Relaxed structures: I4/mmm TiGa3(112) on Im-3m Nb(100)

2 cells of TiGa3(112) on 5 of Nb(100), with [3-1-1] along [02-1]; the film is strained by +2.2% and −1.8% in the plane and +0.1% along its normal. The learned potential PET-MAD placed the film on the substrate, for up to three pairs of terminations. DFT then relaxed up to 6 Å on each side of the interface, with the rest of the substrate held and the rest of the film rigid, and the same atoms of each slab alone.

The strained slab of I4/mmm TiGa3(112) alone (36 Ga and 12 Ti atoms), relaxed in r2SCAN+rVV10:
48
Lattice="3.2942 6.5885 0 -6.5885 3.2942 0 0 0 25.6" pbc="T T F"
Ga -3.676 3.505 6.943
Ga 1.266 5.152 6.943
Ga -1.642 1.678 7.113
Ga 0.733 2.472 7.113
Ga -3.289 6.62 7.113
Ga -0.914 7.413 7.113
Ti -1.301 4.616 7.341
Ti -2.948 9.557 7.341
Ti -4.193 5.053 9.272
Ti 0.748 6.7 9.272
Ga -2.147 3.044 9.407
Ga 0.317 3.865 9.407
Ga -3.794 7.986 9.407
Ga -1.33 8.807 9.407
Ga -0.12 1.071 9.459
Ga -1.768 6.012 9.459
Ga -4.652 6.43 11.636
Ga 0.29 8.077 11.636
Ti -0.539 2.329 11.701
Ga -5.065 3.553 11.662
Ga -2.595 4.377 11.661
Ga -0.124 5.2 11.662
Ga 2.346 6.024 11.661
Ti -2.186 7.27 11.701
Ga -1.394 0.795 13.927
Ti -3.459 2.85 13.928
Ga -0.991 3.677 13.925
Ti 1.482 4.497 13.928
Ga -5.52 4.907 13.928
Ga -3.041 5.736 13.927
Ga -0.578 6.555 13.928
Ga -2.638 8.618 13.925
Ga -3.89 4.154 16.124
Ga 1.051 5.802 16.124
Ga -1.849 2.135 16.181
Ga 0.63 2.962 16.179
Ga -3.496 7.076 16.181
Ga -1.018 7.903 16.179
Ti -6.392 3.415 16.273
Ti -1.45 5.063 16.273
Ti -4.329 5.481 18.273
Ti 0.612 7.128 18.273
Ga -4.726 2.714 18.45
Ga 0.216 4.361 18.45
Ga -2.357 3.492 18.451
Ga -4.005 8.433 18.451
Ga -0.328 1.717 18.589
Ga -1.976 6.658 18.589
